Relaxed structures: P-3m1 ZrS2(0001) on C2/c BiVO4(110)

8 cells of ZrS2(0001) on 3 of BiVO4(110), with [14-50] along [1-1-2]; the film is strained by +4.2% and −0.7% in the plane and −0.7% along its normal. The learned potential PET-MAD placed the film on the substrate, for up to three pairs of terminations. DFT then relaxed up to 6 Å on each side of the interface, with the rest of the substrate held and the rest of the film rigid, and the same atoms of each slab alone.

The interface (24 Bi, 96 O, 64 S, 24 V and 32 Zr atoms), relaxed in r2SCAN+rVV10:
240
Lattice="-7.6648 6.323 0 -7.6664 -6.323 0 0 0 53.76" pbc="T T F"
O -9.778 -2.325 6.668
O -4.667 -2.325 6.668
O -7.222 3.998 6.668
Bi -6.342 -4.201 6.901
Bi -8.897 2.122 6.901
Bi -3.786 2.122 6.901
O -13.42 -0.037 7.081
O -8.31 -0.037 7.081
O -3.199 -0.037 7.081
O -8.209 -5.301 7.544
O -10.763 1.022 7.544
O -5.652 1.022 7.544
V -8.828 -1.511 7.744
V -3.718 -1.511 7.744
V -6.272 4.812 7.744
O -7.395 -2.547 8.039
O -9.949 3.776 8.039
O -4.839 3.776 8.039
O -5.26 -4.105 8.753
O -7.814 2.218 8.753
O -2.704 2.218 8.753
V -8.96 -5.154 9.044
V -11.514 1.169 9.044
V -6.404 1.169 9.044
O -9.644 -1.286 9.282
O -4.534 -1.286 9.282
O -7.088 5.037 9.282
O -12.183 -0.229 9.811
O -7.072 -0.229 9.811
O -1.962 -0.229 9.811
O -7.771 -4.564 10.078
Bi -11.449 -2.432 10.139
Bi -6.339 -2.432 10.139
O -10.325 1.76 10.078
O -5.215 1.76 10.078
Bi -8.893 3.891 10.139
Bi -14.027 0.146 11.389
Bi -8.916 0.146 11.389
Bi -3.806 0.146 11.389
O -10.191 -4.097 11.503
O -5.08 -4.097 11.503
O -7.635 2.226 11.503
O -8.228 -2.155 11.732
O -3.117 -2.155 11.732
O -5.672 4.168 11.732
O -10.783 -1.178 12.164
O -5.672 -1.178 12.164
O -8.227 5.145 12.164
V -8.941 -3.512 12.521
V -11.495 2.811 12.521
V -6.385 2.811 12.521
O -7.664 -4.643 12.812
O -10.218 1.681 12.812
O -5.108 1.681 12.812
O -12.773 0.281 13.408
O -7.663 0.281 13.408
O -2.552 0.281 13.408
V -11.496 -0.85 13.699
V -6.385 -0.85 13.699
V -1.275 -0.85 13.699
O -9.654 -3.183 14.056
O -4.543 -3.183 14.056
O -7.098 3.14 14.056
O -12.209 -2.207 14.488
O -7.099 -2.207 14.488
O -9.653 4.116 14.488
O -10.219 -0.305 14.731
O -5.108 -0.305 14.731
O -7.663 6.018 14.731
Bi -6.386 -4.543 14.863
Bi -8.941 1.78 14.863
Bi -3.83 1.78 14.863
Bi -8.941 -1.89 16.037
Bi -3.831 -1.89 16.037
Bi -6.385 4.433 16.037
O -12.774 0.195 16.168
O -7.663 0.195 16.168
O -2.553 0.195 16.168
O -8.229 -4.226 16.412
O -10.784 2.097 16.412
O -5.673 2.097 16.412
O -10.784 -3.249 16.844
O -5.674 -3.249 16.844
O -8.228 3.074 16.844
V -11.497 0.74 17.201
V -6.386 0.74 17.201
V -1.276 0.74 17.201
O -10.22 -0.391 17.492
O -5.109 -0.391 17.492
O -7.664 5.932 17.492
O -12.775 -1.79 18.088
O -7.664 -1.79 18.088
O -2.554 -1.79 18.088
V -11.498 -2.921 18.379
V -6.387 -2.921 18.379
V -8.941 3.402 18.379
O -12.21 1.069 18.736
O -7.099 1.069 18.736
O -1.989 1.069 18.736
O -7.07 -4.305 19.123
O -9.62 2.018 19.133
O -4.515 2.019 19.122
O -5.127 -2.356 19.401
O -10.239 -2.35 19.408
O -7.686 3.977 19.4
Bi -14.063 -0.268 19.512
Bi -8.954 -0.279 19.502
Bi -3.84 -0.264 19.508
Bi -8.978 -4.009 20.744
Bi -11.531 2.314 20.737
Bi -6.436 2.317 20.737
O -12.662 -1.875 20.829
O -7.543 -1.864 20.834
O -2.45 -1.864 20.834
O -10.786 0.112 21.087
O -5.68 0.117 21.084
O -0.575 0.117 21.093
O -13.332 1.16 21.57
O -8.212 1.171 21.631
O -3.114 1.172 21.565
V -11.454 -1.288 21.852
V -6.345 -1.277 21.862
V -8.916 5.045 21.863
O -4.954 -2.351 22.132
O -10.04 -2.336 22.146
O -7.517 3.979 22.128
O -5.363 2.431 22.837
O -7.887 -3.888 22.856
O -10.457 2.433 22.859
V -6.468 -4.943 23.117
V -3.941 1.375 23.104
V -9.03 1.397 23.163
O -12.189 -1.123 23.359
O -7.089 -1.133 23.378
O -1.987 -1.132 23.378
O -4.474 -0.1 23.749
O -14.67 -0.081 23.787
O -9.551 -0.073 23.836
Bi -3.855 -2.261 23.982
Bi -8.938 -2.236 23.983
Bi -6.403 4.075 23.964
O -5.46 -4.168 24.18
O -8.066 2.211 24.241
O -2.964 2.155 24.179
S -10.145 -3.458 27.044
S -6.332 -3.442 26.985
S -12.064 -0.314 26.978
S -8.226 -0.307 26.98
S -4.38 -0.277 27.008
S -0.547 -0.292 26.995
S -10.139 2.875 26.959
S -6.27 2.857 27.028
Zr -8.22 -4.479 28.41
Zr -10.142 -1.319 28.427
Zr -6.301 -1.326 28.408
Zr -2.468 -1.321 28.401
Zr -12.065 1.833 28.351
Zr -8.223 1.825 28.361
Zr -6.309 5.009 28.431
Zr -4.377 1.828 28.459
S -4.386 -2.375 29.798
S -12.054 -2.347 29.843
S -8.216 -2.35 29.83
S -13.955 0.816 29.815
S -10.145 0.829 29.791
S -6.326 0.803 29.818
S -2.455 0.79 29.838
S -8.227 3.945 29.804
S -10.137 -3.356 32.8
S -6.305 -3.356 32.8
S -12.053 -0.194 32.8
S -8.221 -0.194 32.8
S -4.388 -0.194 32.8
S -0.555 -0.194 32.8
S -10.137 2.967 32.8
S -6.304 2.967 32.8
Zr -8.218 -4.387 34.214
Zr -10.134 -1.225 34.214
Zr -6.301 -1.226 34.214
Zr -2.469 -1.226 34.214
Zr -12.05 1.936 34.214
Zr -8.217 1.936 34.214
Zr -4.385 1.936 34.214
Zr -6.301 5.098 34.214
S -12.054 -2.261 35.627
S -8.222 -2.261 35.627
S -4.389 -2.261 35.627
S -13.97 0.9 35.627
S -10.138 0.9 35.627
S -6.305 0.9 35.627
S -2.472 0.9 35.627
S -8.221 4.062 35.627
S -10.137 -3.356 38.613
S -6.305 -3.356 38.613
S -12.053 -0.194 38.613
S -8.221 -0.194 38.613
S -4.388 -0.194 38.613
S -0.555 -0.194 38.613
S -10.137 2.967 38.613
S -6.304 2.967 38.613
Zr -8.218 -4.387 40.027
Zr -10.134 -1.225 40.027
Zr -6.301 -1.226 40.027
Zr -2.469 -1.226 40.027
Zr -12.05 1.936 40.027
Zr -8.217 1.936 40.027
Zr -4.385 1.936 40.027
Zr -6.301 5.098 40.027
S -12.054 -2.261 41.44
S -8.222 -2.261 41.44
S -4.389 -2.261 41.44
S -13.97 0.9 41.44
S -10.138 0.9 41.44
S -6.305 0.9 41.44
S -2.472 0.9 41.44
S -8.221 4.062 41.44
S -10.139 -3.278 44.369
S -6.307 -3.278 44.369
S -12.055 -0.116 44.369
S -8.223 -0.116 44.369
S -4.39 -0.116 44.369
S -0.557 -0.116 44.369
S -10.139 3.045 44.369
S -6.306 3.045 44.369
Zr -8.224 -4.316 45.776
Zr -10.14 -1.154 45.776
Zr -6.307 -1.154 45.776
Zr -2.474 -1.154 45.776
Zr -12.056 2.007 45.776
Zr -8.223 2.007 45.776
Zr -4.39 2.008 45.776
Zr -6.306 5.169 45.776
S -12.059 -2.182 47.185
S -8.226 -2.182 47.185
S -4.393 -2.182 47.185
S -13.975 0.98 47.185
S -10.142 0.98 47.185
S -6.309 0.98 47.185
S -2.476 0.98 47.185
S -8.225 4.141 47.185

The strained slab of P-3m1 ZrS2(0001) alone (64 S and 32 Zr atoms), relaxed in r2SCAN+rVV10:
96
Lattice="-7.6648 6.323 0 -7.6664 -6.323 0 0 0 33.6" pbc="T T F"
S -10.142 -3.418 6.734
S -6.31 -3.418 6.734
S -12.058 -0.256 6.734
S -8.226 -0.256 6.734
S -4.393 -0.256 6.734
S -0.56 -0.256 6.734
S -10.142 2.905 6.734
S -6.309 2.905 6.734
Zr -8.226 -4.451 8.144
Zr -10.142 -1.289 8.144
Zr -6.309 -1.289 8.144
Zr -2.476 -1.289 8.144
Zr -12.058 1.872 8.144
Zr -8.225 1.872 8.144
Zr -4.392 1.872 8.144
Zr -6.308 5.034 8.144
S -12.059 -2.318 9.553
S -8.226 -2.318 9.553
S -4.394 -2.318 9.553
S -13.975 0.844 9.553
S -10.142 0.844 9.553
S -6.309 0.844 9.553
S -2.477 0.844 9.553
S -8.225 4.005 9.553
S -10.14 -3.331 12.481
S -6.307 -3.331 12.481
S -12.056 -0.17 12.481
S -8.223 -0.17 12.481
S -4.39 -0.17 12.481
S -0.557 -0.17 12.481
S -10.139 2.992 12.481
S -6.306 2.992 12.481
Zr -8.221 -4.362 13.895
Zr -10.137 -1.201 13.895
Zr -6.304 -1.201 13.895
Zr -2.471 -1.201 13.895
Zr -12.053 1.961 13.895
Zr -8.22 1.961 13.895
Zr -4.387 1.961 13.895
Zr -6.303 5.122 13.895
S -12.057 -2.236 15.308
S -8.224 -2.236 15.308
S -4.391 -2.236 15.308
S -13.973 0.925 15.308
S -10.14 0.925 15.308
S -6.307 0.925 15.308
S -2.475 0.925 15.308
S -8.223 4.087 15.308
S -10.14 -3.331 18.294
S -6.307 -3.331 18.294
S -12.056 -0.17 18.294
S -8.223 -0.17 18.294
S -4.39 -0.17 18.294
S -0.557 -0.17 18.294
S -10.139 2.992 18.294
S -6.306 2.992 18.294
Zr -8.221 -4.362 19.708
Zr -10.137 -1.201 19.708
Zr -6.304 -1.201 19.708
Zr -2.471 -1.201 19.708
Zr -12.053 1.961 19.708
Zr -8.22 1.961 19.708
Zr -4.387 1.961 19.708
Zr -6.303 5.122 19.708
S -12.057 -2.236 21.121
S -8.224 -2.236 21.121
S -4.391 -2.236 21.121
S -13.973 0.925 21.121
S -10.14 0.925 21.121
S -6.307 0.925 21.121
S -2.475 0.925 21.121
S -8.223 4.087 21.121
S -10.142 -3.253 24.05
S -6.309 -3.253 24.05
S -12.058 -0.092 24.05
S -8.225 -0.092 24.05
S -4.392 -0.092 24.05
S -0.559 -0.092 24.05
S -10.141 3.07 24.05
S -6.308 3.07 24.05
Zr -8.226 -4.291 25.457
Zr -10.142 -1.129 25.457
Zr -6.31 -1.129 25.457
Zr -2.477 -1.129 25.457
Zr -12.058 2.032 25.457
Zr -8.226 2.032 25.457
Zr -4.393 2.032 25.457
Zr -6.309 5.194 25.457
S -12.061 -2.157 26.866
S -8.229 -2.157 26.866
S -4.396 -2.157 26.866
S -13.977 1.005 26.866
S -10.145 1.005 26.866
S -6.312 1.005 26.866
S -2.479 1.005 26.866
S -8.228 4.166 26.866
